Relaxed point defects in Ba2SrAs4 (Fdd2)

Each is one defect in a periodic cell, named by the atoms that it adds and removes. Nearby atoms may have rearranged, and its site needn't be the most stable one. Unless it was free, the lattice is the bulk crystal's, which may come from another functional.

One Ba vacancy (As40Ba19Sr10), relaxed in r2SCAN+rVV10:
69
Lattice="-7.7045 9.3765 0 -7.7045 -9.3765 0 23.1136 0 15.1959" pbc="T T T"
As -6.117 -2.972 0.009
Ba -7.65 6.178 0.023
As -1.165 -0.064 0.092
Sr -7.661 0.012 0.151
As -5.094 -4.643 1.511
As -10.132 -1.404 1.517
As -2.584 -4.66 1.623
Ba -3.757 -1.487 1.595
As -5.295 1.494 1.561
Ba -11.65 1.6 1.555
Sr -3.778 4.62 1.674
Ba -7.697 -3.22 2.913
As 1.485 -3.209 2.991
Ba -7.718 3.166 3.032
Sr -0.044 0.195 3.098
As -1.442 3.216 3.109
As -8.962 0.036 3.155
As -6.441 0.008 3.177
As 2.421 1.491 4.545
Ba 3.873 -1.539 4.552
As -2.341 -1.423 4.57
Ba -3.859 1.563 4.621
Sr -3.836 -4.716 4.654
As 2.597 -4.674 4.662
As -2.579 4.7 4.711
Ba 0.045 -3.138 6.054
Ba 0.011 3.161 6.112
As 6.299 3.206 6.079
As 1.516 6.151 6.06
Sr 7.764 -0.06 6.186
As -1.208 0.018 6.216
As 1.296 0.006 6.183
As 5.339 -1.504 7.576
As 10.176 1.424 7.64
Ba 3.883 1.52 7.588
Ba 3.935 7.804 7.622
Sr 3.879 -4.623 7.715
As 2.649 4.672 7.711
As 5.181 4.662 7.727
As 6.225 -6.199 9.123
As 1.422 -3.181 9.115
Ba 7.752 -3.212 9.093
Ba 7.803 3.098 9.125
As 9.02 -0.091 9.193
As 6.485 -0.038 9.192
Sr 0.047 -0.021 9.277
Ba 3.879 -1.517 10.64
As 5.138 -4.674 10.74
As 13.008 -1.476 10.712
As 2.469 1.507 10.671
Ba 11.529 1.577 10.693
As 10.313 4.747 10.718
Sr 11.683 -4.739 10.789
As 9.289 -3.245 12.141
Sr 7.732 -0.3 12.143
Ba 15.431 3.156 12.187
Ba 15.475 -3.236 12.321
As 14.192 -0.009 12.302
As 16.734 0.008 12.298
As 6.606 2.906 12.331
As 8.863 2.481 13.133
Ba 11.659 -1.625 13.749
As 13.077 7.836 13.662
As 10.412 -4.741 13.786
Ba 19.364 1.475 13.815
Sr 11.53 4.855 13.776
As 12.896 -4.759 13.886
As 8.846 0.612 14.877
As 13.826 3.186 15.111
